Relaxed structures from a DFT study of a regular Si-O bond near the interface of Al2O3 on Si(001)

They can include metastable forms and reference structures, such as a clean host or a free molecule. Learned potentials proposed many of the starting structures, and made any amorphous part.

A reaction's end (Al54H6O93Si104), relaxed in r2SCAN:
257
Lattice="10.8885 0 0 0 10.8885 0 0.0498 0.3116 31.9149" pbc="T T T"
O 1.448 4.244 0.033
O 4.031 7.093 0.105
Si 8.366 2.579 0.547
Si 0.234 5.296 0.524
Si 5.103 5.921 0.53
Si 6.001 10.43 0.491
Si 7.732 8.762 0.635
Si 10.693 0.439 0.678
Si 2.56 3.189 0.692
Si 3.04 8.255 0.712
Si 6.862 1.338 1.838
Si 1.379 6.962 1.804
Si 6.801 6.974 1.837
Si 9.562 4.166 1.871
Si 9.49 9.696 1.879
Si 1.428 1.55 1.954
Si 4.101 4.341 1.979
Si 4.309 9.68 1.997
Si 5.511 2.84 3.149
Si 2.838 0.156 3.23
Si 8.202 5.59 3.159
Si 0.03 8.314 3.17
Si 8.203 0.137 3.344
Si 10.892 2.856 3.318
Si 2.704 5.661 3.308
Si 5.539 8.27 3.37
Si 6.852 4.218 4.541
Si 1.414 9.675 4.547
Si 4.152 1.539 4.596
Si 1.379 4.249 4.639
Si 9.554 6.958 4.559
Si 9.562 1.501 4.679
Si 4.102 6.96 4.67
Si 6.878 9.643 4.704
Si 5.488 5.562 5.946
Si 0.068 0.127 5.961
Si 5.486 0.159 5.986
Si 2.766 2.877 5.963
Si 8.19 2.891 5.976
Si 0.017 5.614 5.97
Si 2.745 8.338 5.978
Si 8.243 8.284 6.011
Si 1.409 1.5 7.329
Si 4.129 4.227 7.321
Si 9.556 4.246 7.337
Si 6.844 6.923 7.333
Si 1.395 6.966 7.337
Si 4.109 9.685 7.341
Si 9.605 9.668 7.339
Si 6.846 1.521 7.351
Si 2.752 0.142 8.706
Si 8.232 0.146 8.687
Si 0.03 2.862 8.683
Si 5.475 2.884 8.695
Si 2.773 5.591 8.678
Si 8.204 5.59 8.711
Si 0.053 8.325 8.709
Si 5.481 8.306 8.683
Si 4.117 1.512 10.034
Si 1.399 4.23 10.028
Si 9.564 6.981 10.049
Si 6.863 9.668 10.036
Si 9.567 1.506 10.084
Si 6.845 4.228 10.065
Si 4.134 6.937 10.063
Si 1.394 9.675 10.091
Si 5.518 0.179 11.363
Si 2.741 2.848 11.385
Si 8.172 2.856 11.439
Si 0.038 5.611 11.369
Si 5.532 5.608 11.441
Si 2.76 8.289 11.416
Si 8.208 8.319 11.436
Si 0.026 0.137 11.471
Si 4.159 4.173 12.696
Si 9.532 4.291 12.711
Si 4.18 9.683 12.667
Si 1.399 1.517 12.806
Si 6.823 1.486 12.838
Si 1.379 6.93 12.779
Si 9.518 9.679 12.85
Si 6.901 6.962 12.854
Si 2.82 5.518 14.008
Si 10.838 2.94 14.056
Si 5.528 8.423 14.098
Si 2.847 10.981 14.054
Si 5.439 2.858 14.178
Si 8.262 5.566 14.238
Si 10.875 8.27 14.163
Si 8.146 0.149 14.271
Si 4.146 6.978 15.256
Si 1.439 4.186 15.363
Si 1.428 9.669 15.369
Si 9.489 1.66 15.52
Si 4.087 1.45 15.558
Si 6.809 4.198 15.556
Si 9.599 6.94 15.686
Si 6.769 9.682 15.712
Si 0.441 0.594 16.415
Si 2.139 2.269 16.562
Si 2.669 8.138 16.618
Si 5.687 5.933 16.655
Si 0.519 5.802 16.758
Si 7.945 2.722 17.049
Si 7.987 8.115 17.026
Si 5.592 0.417 17.099
O 1.576 7.011 17.166
O 6.862 6.925 17.286
O 6.973 1.362 17.514
H 4.623 2.922 17.739
H 0.13 0.31 17.845
H 4.888 5.455 17.796
O 3.598 8.719 17.794
O 2.167 2.349 18.226
H 5.029 3.303 18.235
O 0.428 5.035 18.205
O 8.526 8.767 18.398
O 8.281 3.345 18.479
O 5.197 0.355 18.739
Al 1.056 3.626 19.248
Al 1.608 0.852 19.285
O 1.507 10.027 19.278
Al 7.022 0.884 19.415
Al 3.743 8.267 19.454
O 8.784 0.613 19.611
O 2.502 4.665 19.594
O 5.45 7.629 19.595
O 0.342 2.051 19.695
Al 1.168 6.049 19.748
O 5.419 4.717 19.849
O 7.931 5.616 19.862
Al 8.654 9.638 19.94
Al 6.272 6.169 20.036
O 2.26 7.472 20.002
O 10.701 7.212 20.092
Al 7.644 3.779 20.155
O 6.582 2.301 20.315
O 6.915 10.167 20.334
Al 4.434 0.203 20.423
Al 0.868 8.783 20.356
O 2.892 1.054 20.508
Al 9.832 1.598 20.639
Al 3.901 4.435 20.585
O 0.276 4.685 20.574
Al 9.136 6.63 20.707
O 4.285 9.396 20.711
O 10.182 9.634 20.808
Al 6.031 8.712 20.982
O 8.094 8.108 21.09
O 9.078 3.133 21.17
O 4.136 3.038 21.632
O 6.115 6.631 21.787
O 5.232 0.732 21.926
O 3.411 5.504 22.009
O 10.619 0.931 22.054
Al 2.81 1.914 22.058
Al 5.854 2.502 22.068
O 6.937 4.06 22.056
Al 10.449 4.433 22.15
O 1.39 9.213 22.113
O 9.093 5.69 22.237
O 1.524 3.126 22.374
Al 10.653 10.034 22.522
O 6.228 9.138 22.747
Al 4.662 6.47 22.755
O 7.375 1.67 22.906
Al 8.217 8.446 22.893
Al 6.679 10.932 22.91
Al 8.332 3.12 22.98
Al 2.181 4.649 22.982
O 0.727 5.608 23.061
Al 7.233 5.578 23.102
O 10.007 8.305 23.181
O 2.182 0.902 23.338
O 3.993 7.965 23.269
O 8.364 10.219 23.255
Al 2.439 8.771 23.413
Al 0.431 1.807 23.521
O 10.076 3.171 23.456
O 5.303 2.732 23.969
O 5.497 5.57 23.986
Al 10.913 6.993 23.953
O 7.666 7.149 23.962
O 7.957 4.349 24.314
Al 4.993 9.181 24.281
O 10.764 10.817 24.252
O 3.002 4.125 24.427
O 5.748 10.83 24.505
O 1.476 7.843 24.578
Al 4.763 4.205 24.71
O 3.215 9.766 24.721
Al 9.146 10.486 24.843
Al 2.159 0.447 25.092
Al 5.086 1.425 25.093
O 1.048 2.059 25.304
O 10.258 6.161 25.361
Al 8.878 5.064 25.596
O 5.72 8.29 25.65
O 3.458 1.579 25.706
Al 7.409 7.68 25.651
O 8.562 9.049 25.705
Al 2.323 3.165 25.857
O 8.571 0.615 26.189
Al 2.01 8.441 26.203
O 7.726 6.098 26.448
O 1.449 10.222 26.438
O 4.5 4.345 26.488
O 1.856 4.919 26.544
O 5.887 2.021 26.566
O 9.88 4.225 26.814
O 3.479 7.439 26.76
Al 0.289 5.747 26.916
Al 3.396 5.705 27.064
Al 7.366 1.375 27.179
O 0.809 7.523 27.186
Al 5.193 8.112 27.419
Al 8.236 9.754 27.369
O 2.737 2.898 27.739
Al 4.733 2.866 27.679
O 7.259 8.29 27.685
Al 0.417 10.864 27.742
Al 9.682 2.98 27.996
O 9.946 9.725 27.962
O 7.97 2.652 28.179
Al 7.622 6.59 28.174
O 7.059 10.89 28.216
O 10.624 1.521 28.336
O 5.662 6.544 28.266
O 4.687 9.429 28.378
O 9.446 6.886 28.528
Al 10.651 8.132 28.486
O 0.525 5.227 28.683
O 4.436 1.355 28.773
O 3.322 5.282 28.847
Al 2.707 1.542 28.95
Al 1.914 4.195 28.883
O 1.804 10.94 28.933
O 5.607 3.778 28.956
Al 5.459 10.756 29.118
O 7.966 5.226 29.297
Al 5.008 5.401 29.418
Al 7.289 3.639 29.531
Al 9.819 5.41 29.618
O 9.912 3.516 29.685
O 1.651 2.691 29.899
O 0.573 8.577 29.892
Al 10.854 2.074 30.182
Al 1.407 9.942 30.376
O 5.706 10.919 30.837
O 0.394 0.427 31.03
O 5.53 5.555 31.035
O 7.536 3.159 31.153
O 10.294 6.019 31.167
H 8.2 8.697 31.165
H 3.429 2.877 31.53
O 2.629 9.622 31.5
O 9.785 1.985 31.882

A reaction's end (Al54H6O93Si104), relaxed in r2SCAN:
257
Lattice="10.8885 0 0 0 10.8885 0 0.0498 0.3116 31.9149" pbc="T T T"
O 1.454 4.248 0.03
O 4.038 7.097 0.104
Si 8.371 2.581 0.548
Si 0.24 5.298 0.521
Si 5.108 5.923 0.529
Si 6.007 10.433 0.49
Si 7.739 8.767 0.634
Si 10.698 0.44 0.679
Si 2.566 3.193 0.688
Si 3.045 8.258 0.71
Si 6.868 1.34 1.839
Si 1.385 6.966 1.802
Si 6.808 6.977 1.834
Si 9.568 4.169 1.87
Si 9.495 9.699 1.88
Si 1.435 1.554 1.951
Si 4.107 4.345 1.978
Si 4.315 9.684 1.995
Si 5.519 2.845 3.148
Si 2.847 0.162 3.228
Si 8.21 5.596 3.157
Si 0.039 8.319 3.17
Si 8.21 0.141 3.345
Si 0.013 2.861 3.316
Si 2.711 5.666 3.306
Si 5.547 8.274 3.368
Si 6.861 4.223 4.539
Si 1.423 9.681 4.545
Si 4.161 1.545 4.595
Si 1.387 4.255 4.638
Si 9.562 6.963 4.559
Si 9.571 1.507 4.677
Si 4.11 6.965 4.668
Si 6.885 9.648 4.704
Si 5.498 5.568 5.943
Si 0.079 0.135 5.959
Si 5.496 0.166 5.986
Si 2.777 2.885 5.962
Si 8.2 2.898 5.974
Si 0.027 5.621 5.969
Si 2.755 8.346 5.976
Si 8.252 8.29 6.011
Si 1.421 1.509 7.327
Si 6.858 1.528 7.349
Si 4.14 4.236 7.321
Si 9.566 4.253 7.336
Si 6.852 6.928 7.332
Si 1.405 6.976 7.336
Si 4.119 9.692 7.34
Si 9.616 9.677 7.335
Si 2.764 0.152 8.706
Si 8.246 0.154 8.685
Si 0.043 2.871 8.681
Si 5.488 2.892 8.694
Si 2.786 5.603 8.676
Si 8.215 5.597 8.71
Si 0.065 8.338 8.708
Si 5.49 8.312 8.681
Si 4.133 1.519 10.033
Si 1.411 4.242 10.025
Si 9.573 6.995 10.043
Si 6.877 9.672 10.03
Si 9.584 1.513 10.083
Si 6.858 4.234 10.066
Si 4.141 6.949 10.066
Si 1.405 9.688 10.092
Si 5.536 0.181 11.357
Si 2.756 2.86 11.378
Si 8.191 2.862 11.438
Si 0.051 5.631 11.36
Si 5.545 5.619 11.438
Si 2.769 8.306 11.422
Si 8.218 8.328 11.437
Si 0.04 0.149 11.477
Si 4.17 4.186 12.69
Si 9.548 4.311 12.699
Si 4.197 9.696 12.672
Si 1.417 1.535 12.805
Si 6.849 1.478 12.831
Si 1.378 6.95 12.782
Si 6.909 6.972 12.855
Si 9.527 9.689 12.853
Si 10.862 2.975 14.043
Si 2.828 5.54 13.993
Si 5.466 2.856 14.148
Si 5.536 8.426 14.108
Si 2.871 11.005 14.057
Si 8.276 5.576 14.23
Si 10.87 8.285 14.184
Si 8.162 0.147 14.289
Si 4.144 6.982 15.258
Si 1.461 4.222 15.356
Si 1.446 9.69 15.364
Si 9.527 1.694 15.504
Si 6.832 4.181 15.524
Si 4.132 1.478 15.553
Si 9.585 6.938 15.708
Si 6.772 9.653 15.746
Si 0.535 0.683 16.357
Si 2.215 2.333 16.559
Si 5.641 5.849 16.631
Si 2.67 8.152 16.621
Si 0.521 5.814 16.761
H 8.969 10.441 16.896
Si 7.958 2.727 17.047
Si 5.601 0.424 17.1
Si 7.926 8.021 17.091
O 1.565 7.036 17.164
O 6.801 6.825 17.319
O 6.961 1.389 17.52
H 9.168 10.71 17.557
H 4.819 5.279 17.718
H 0.267 0.418 17.8
O 3.592 8.731 17.802
O 2.198 2.369 18.227
O 0.434 5.041 18.203
O 8.292 3.346 18.479
O 8.437 8.587 18.512
O 5.197 0.36 18.741
Al 1.06 3.623 19.243
Al 1.605 0.848 19.264
O 1.476 10.023 19.277
Al 7.011 0.87 19.426
Al 3.732 8.262 19.457
O 8.772 0.577 19.613
O 2.5 4.669 19.594
O 5.431 7.62 19.594
O 0.336 2.047 19.673
O 5.421 4.696 19.813
Al 1.162 6.042 19.758
O 7.922 5.608 19.867
Al 6.26 6.157 20.014
O 2.249 7.469 20.001
Al 8.618 9.587 19.98
Al 7.629 3.772 20.15
O 10.694 7.198 20.107
O 6.579 2.288 20.32
Al 0.854 8.774 20.358
O 6.892 10.151 20.354
Al 4.429 11.079 20.426
O 2.885 1.04 20.497
Al 9.83 1.587 20.626
Al 3.909 4.422 20.568
O 0.274 4.669 20.572
Al 9.12 6.627 20.709
O 4.271 9.385 20.72
O 10.163 9.612 20.816
Al 6.01 8.684 21.003
O 8.079 8.095 21.131
O 9.067 3.118 21.162
O 4.133 3.027 21.622
O 6.097 6.625 21.774
O 5.217 0.724 21.932
O 10.619 0.921 22.04
O 3.41 5.489 21.999
Al 2.809 1.898 22.051
Al 5.846 2.493 22.069
O 6.927 4.052 22.054
Al 10.44 4.425 22.145
O 1.381 9.204 22.114
O 9.086 5.68 22.238
O 1.523 3.109 22.372
Al 10.646 10.027 22.522
Al 4.652 6.458 22.751
O 6.209 9.129 22.764
O 7.364 1.66 22.909
Al 8.215 8.437 22.919
Al 6.665 10.922 22.915
Al 8.326 3.109 22.973
Al 2.178 4.636 22.972
O 0.724 5.597 23.055
Al 7.226 5.567 23.1
O 10.003 8.299 23.197
O 2.18 0.888 23.333
O 3.982 7.951 23.272
O 8.352 10.212 23.259
O 10.07 3.16 23.446
Al 2.431 8.761 23.412
Al 0.428 1.799 23.51
O 5.292 2.725 23.968
O 5.491 5.562 23.981
Al 10.911 6.981 23.952
O 7.656 7.135 23.971
O 10.753 10.818 24.246
O 7.952 4.337 24.312
Al 4.983 9.171 24.287
O 2.996 4.122 24.424
O 5.738 10.823 24.513
O 1.471 7.832 24.578
Al 4.755 4.2 24.708
O 3.206 9.754 24.725
Al 9.138 10.484 24.843
Al 2.153 0.441 25.089
Al 5.079 1.42 25.095
O 1.044 2.053 25.296
O 10.252 6.15 25.36
Al 8.87 5.054 25.596
O 3.451 1.573 25.707
Al 7.399 7.671 25.659
O 5.71 8.281 25.655
O 8.552 9.045 25.703
Al 2.316 3.16 25.853
O 8.566 0.611 26.191
Al 2.004 8.436 26.2
O 1.438 10.218 26.435
O 4.495 4.342 26.486
O 1.85 4.912 26.543
O 7.721 6.087 26.453
O 5.881 2.02 26.566
O 9.873 4.218 26.814
O 3.471 7.434 26.764
Al 0.283 5.74 26.914
Al 3.389 5.699 27.063
Al 7.36 1.37 27.179
O 0.802 7.517 27.183
Al 5.184 8.106 27.424
Al 8.231 9.749 27.368
O 2.732 2.893 27.737
Al 4.728 2.863 27.678
O 7.256 8.283 27.684
Al 0.411 10.858 27.741
Al 9.676 2.975 27.998
O 9.94 9.719 27.962
O 7.965 2.646 28.183
Al 7.617 6.583 28.177
O 7.053 10.885 28.215
O 10.619 1.516 28.337
O 5.658 6.54 28.269
O 4.682 9.422 28.385
O 9.441 6.882 28.532
Al 10.647 8.127 28.486
O 0.52 5.223 28.682
O 4.431 1.351 28.772
O 3.318 5.276 28.847
Al 2.702 1.538 28.947
Al 1.909 4.19 28.882
O 1.8 10.936 28.93
O 5.602 3.774 28.958
Al 5.455 10.752 29.119
O 7.963 5.221 29.3
Al 5.002 5.397 29.419
Al 7.284 3.634 29.534
Al 9.816 5.406 29.619
O 9.91 3.512 29.686
O 1.649 2.687 29.899
O 0.572 8.574 29.889
Al 10.852 2.07 30.181
Al 1.406 9.938 30.374
O 5.709 10.923 30.837
O 0.395 0.424 31.03
O 5.529 5.553 31.035
O 7.536 3.158 31.156
O 10.295 6.018 31.166
H 8.209 8.704 31.164
H 3.436 2.885 31.524
O 2.632 9.622 31.496
O 9.789 1.986 31.883

A reaction's end (Al54H6O93Si104), relaxed in r2SCAN:
257
Lattice="10.8885 0 0 0 10.8885 0 0.0498 0.3116 31.9149" pbc="T T T"
O 4.053 7.109 0.089
Si 8.375 2.584 0.546
Si 0.252 5.309 0.504
Si 5.119 5.934 0.522
Si 6.013 10.449 0.488
Si 7.748 8.787 0.622
Si 10.702 0.438 0.685
Si 2.581 3.215 0.667
Si 3.058 8.27 0.692
Si 6.872 1.354 1.84
Si 1.394 6.982 1.784
Si 6.821 6.993 1.816
Si 1.448 1.572 1.928
Si 9.583 4.179 1.854
Si 9.498 9.708 1.884
Si 4.113 4.362 1.971
Si 4.32 9.697 1.983
Si 5.527 2.866 3.14
Si 8.227 5.616 3.135
Si 2.858 0.185 3.211
Si 0.051 8.333 3.158
Si 8.217 0.158 3.343
Si 0.027 2.877 3.3
Si 2.718 5.686 3.294
Si 5.559 8.29 3.35
Si 6.875 4.252 4.518
Si 9.573 6.981 4.544
Si 1.433 9.705 4.527
Si 4.168 1.566 4.583
Si 1.396 4.274 4.624
Si 9.583 1.53 4.662
Si 4.121 6.988 4.652
Si 6.889 9.664 4.692
Si 0.091 0.159 5.942
Si 2.786 2.908 5.949
Si 5.513 5.595 5.925
Si 5.504 0.188 5.97
Si 8.214 2.931 5.951
Si 0.037 5.642 5.952
Si 8.262 8.312 5.994
Si 2.768 8.374 5.955
Si 1.429 1.533 7.315
Si 6.87 1.562 7.316
Si 4.155 4.263 7.298
Si 9.578 4.279 7.322
Si 1.417 7.003 7.309
Si 6.863 6.956 7.318
Si 4.125 9.72 7.326
Si 9.624 9.705 7.315
Si 2.803 5.637 8.647
Si 2.77 0.178 8.696
Si 8.261 0.204 8.651
Si 0.056 2.902 8.669
Si 5.497 2.913 8.666
Si 8.226 5.623 8.693
Si 5.503 8.348 8.664
Si 0.078 8.364 8.678
Si 4.138 1.554 10.017
Si 6.868 4.25 10.036
Si 1.439 4.276 9.998
Si 4.151 6.982 10.043
Si 9.59 7.026 10.017
Si 6.882 9.743 9.989
Si 9.595 1.547 10.072
Si 1.405 9.711 10.074
Si 5.54 0.229 11.348
Si 0.083 5.663 11.328
Si 2.772 2.898 11.369
Si 8.197 2.894 11.427
Si 5.549 5.63 11.394
Si 2.776 8.338 11.402
Si 8.239 8.41 11.362
Si 0.052 0.181 11.466
Si 4.195 4.207 12.694
Si 9.585 4.341 12.658
Si 6.925 7.041 12.716
Si 4.183 9.748 12.652
Si 6.839 1.53 12.838
Si 1.438 1.562 12.795
Si 1.403 6.972 12.768
Si 9.528 9.728 12.839
Si 10.859 2.974 14.028
Si 2.835 5.545 13.998
Si 5.514 8.398 14.003
Si 2.908 0.184 14.085
Si 8.346 5.75 14.071
Si 5.499 2.928 14.197
Si 10.908 8.337 14.15
Si 8.126 0.165 14.28
Si 1.468 4.198 15.35
Si 6.926 4.452 15.348
Si 4.139 7.022 15.251
Si 1.446 9.753 15.355
Si 9.462 1.731 15.491
Si 4.187 1.497 15.65
Si 6.709 9.587 15.64
Si 9.629 6.998 15.66
Si 0.438 0.676 16.398
H 6.696 2.2 16.621
Si 2.189 2.304 16.591
Si 5.711 5.962 16.602
Si 2.659 8.193 16.603
Si 0.536 5.823 16.721
Si 7.931 3.019 16.873
Si 7.982 8.104 17.027
O 1.577 7.047 17.128
Si 5.498 11.041 17.215
O 6.859 6.922 17.338
H 7.911 0.306 17.381
H 4.976 5.263 17.678
H 0.136 0.347 17.825
O 3.589 8.741 17.8
O 7.088 0.461 17.859
O 0.439 5.053 18.167
O 2.15 2.371 18.259
O 8.161 3.272 18.443
O 8.524 8.78 18.389
O 4.979 0.317 18.801
Al 1.571 0.85 19.285
Al 0.986 3.628 19.253
O 1.476 10.022 19.277
Al 3.721 8.242 19.453
Al 7.029 0.751 19.637
O 5.413 7.594 19.595
O 0.296 2.043 19.7
O 2.42 4.652 19.668
Al 1.125 6.046 19.735
O 8.78 0.524 19.79
O 5.366 4.689 19.826
O 7.907 5.545 19.877
Al 6.249 6.126 20.016
O 2.233 7.456 19.985
Al 8.653 9.524 20.007
Al 7.612 3.711 20.139
O 10.679 7.211 20.075
O 6.539 2.251 20.337
Al 0.861 8.767 20.363
O 6.893 10.04 20.435
O 0.109 4.72 20.514
Al 4.312 11.044 20.488
O 2.785 1.026 20.581
Al 3.866 4.408 20.593
Al 9.842 1.553 20.707
Al 9.173 6.495 20.72
O 4.224 9.332 20.767
O 10.192 9.582 20.856
Al 5.951 8.622 21.047
O 8.149 8.006 21.112
O 9.049 3.073 21.191
O 4.084 3.007 21.651
O 6.091 6.634 21.772
O 5.216 0.68 21.932
O 3.421 5.5 22.016
O 10.647 0.892 22.1
Al 2.671 1.976 22.061
Al 5.81 2.463 22.089
O 6.902 4.022 22.063
O 1.401 9.198 22.141
Al 10.512 4.343 22.17
O 1.444 3.254 22.259
O 9.093 5.599 22.278
Al 10.656 9.991 22.549
Al 4.67 6.442 22.776
O 6.188 9.088 22.792
O 7.356 1.626 22.912
Al 8.242 8.381 22.891
Al 6.661 10.881 22.909
Al 8.314 3.085 22.976
Al 2.184 4.678 22.986
Al 7.246 5.524 23.107
O 0.727 5.621 23.059
O 10.018 8.285 23.234
O 8.343 10.16 23.248
O 3.981 7.907 23.334
O 2.104 1.013 23.403
Al 2.447 8.742 23.434
O 10.061 3.1 23.498
Al 0.323 1.687 23.666
O 5.289 2.699 23.973
O 5.499 5.525 23.992
Al 10.92 6.972 23.986
O 7.66 7.103 23.965
O 7.943 4.298 24.331
Al 4.992 9.162 24.296
O 10.7 10.805 24.296
O 2.975 4.064 24.413
O 5.771 10.806 24.535
O 1.479 7.836 24.615
O 3.237 9.819 24.649
Al 4.738 4.17 24.71
Al 9.079 10.441 24.851
Al 2.2 0.44 25.127
Al 5.097 1.4 25.106
O 1.017 2.007 25.422
O 10.249 6.13 25.375
Al 8.864 5.032 25.601
Al 7.382 7.638 25.647
O 3.471 1.578 25.742
O 5.702 8.261 25.672
O 8.524 9.009 25.722
Al 2.3 3.154 25.888
O 8.544 0.581 26.198
Al 1.975 8.39 26.255
O 1.468 10.181 26.439
O 4.467 4.319 26.487
O 1.844 4.916 26.521
O 7.713 6.07 26.455
O 5.886 2.012 26.576
O 9.866 4.201 26.826
O 3.458 7.421 26.787
Al 0.274 5.708 26.931
Al 3.377 5.682 27.081
Al 7.353 1.35 27.193
O 0.78 7.485 27.217
Al 5.184 8.089 27.442
Al 8.214 9.722 27.385
Al 4.71 2.839 27.679
O 7.238 8.264 27.721
Al 0.406 10.847 27.722
O 2.712 2.895 27.77
Al 9.672 2.954 28.006
O 9.938 9.7 27.954
O 7.962 2.624 28.192
Al 7.606 6.561 28.182
O 7.041 10.865 28.227
O 10.604 1.492 28.348
O 5.641 6.508 28.261
O 4.67 9.403 28.399
O 9.429 6.857 28.537
Al 10.625 8.111 28.509
O 0.519 5.192 28.692
O 4.413 1.329 28.767
O 3.305 5.264 28.868
O 1.783 10.918 28.924
Al 2.687 1.52 28.958
O 5.587 3.75 28.961
Al 1.904 4.172 28.953
Al 5.442 10.738 29.127
O 7.951 5.197 29.3
Al 4.995 5.375 29.425
Al 7.27 3.613 29.534
Al 9.804 5.382 29.622
O 9.906 3.494 29.692
O 1.637 2.652 29.933
O 0.553 8.557 29.91
Al 10.834 2.043 30.189
Al 1.393 9.925 30.373
O 5.707 10.937 30.837
O 0.381 0.403 31.035
O 5.535 5.548 31.033
O 7.534 3.147 31.157
O 10.291 6.017 31.156
H 8.223 8.732 31.15
H 3.465 2.92 31.505
O 2.645 9.627 31.471
O 9.789 1.979 31.884
O 1.527 4.586 31.907
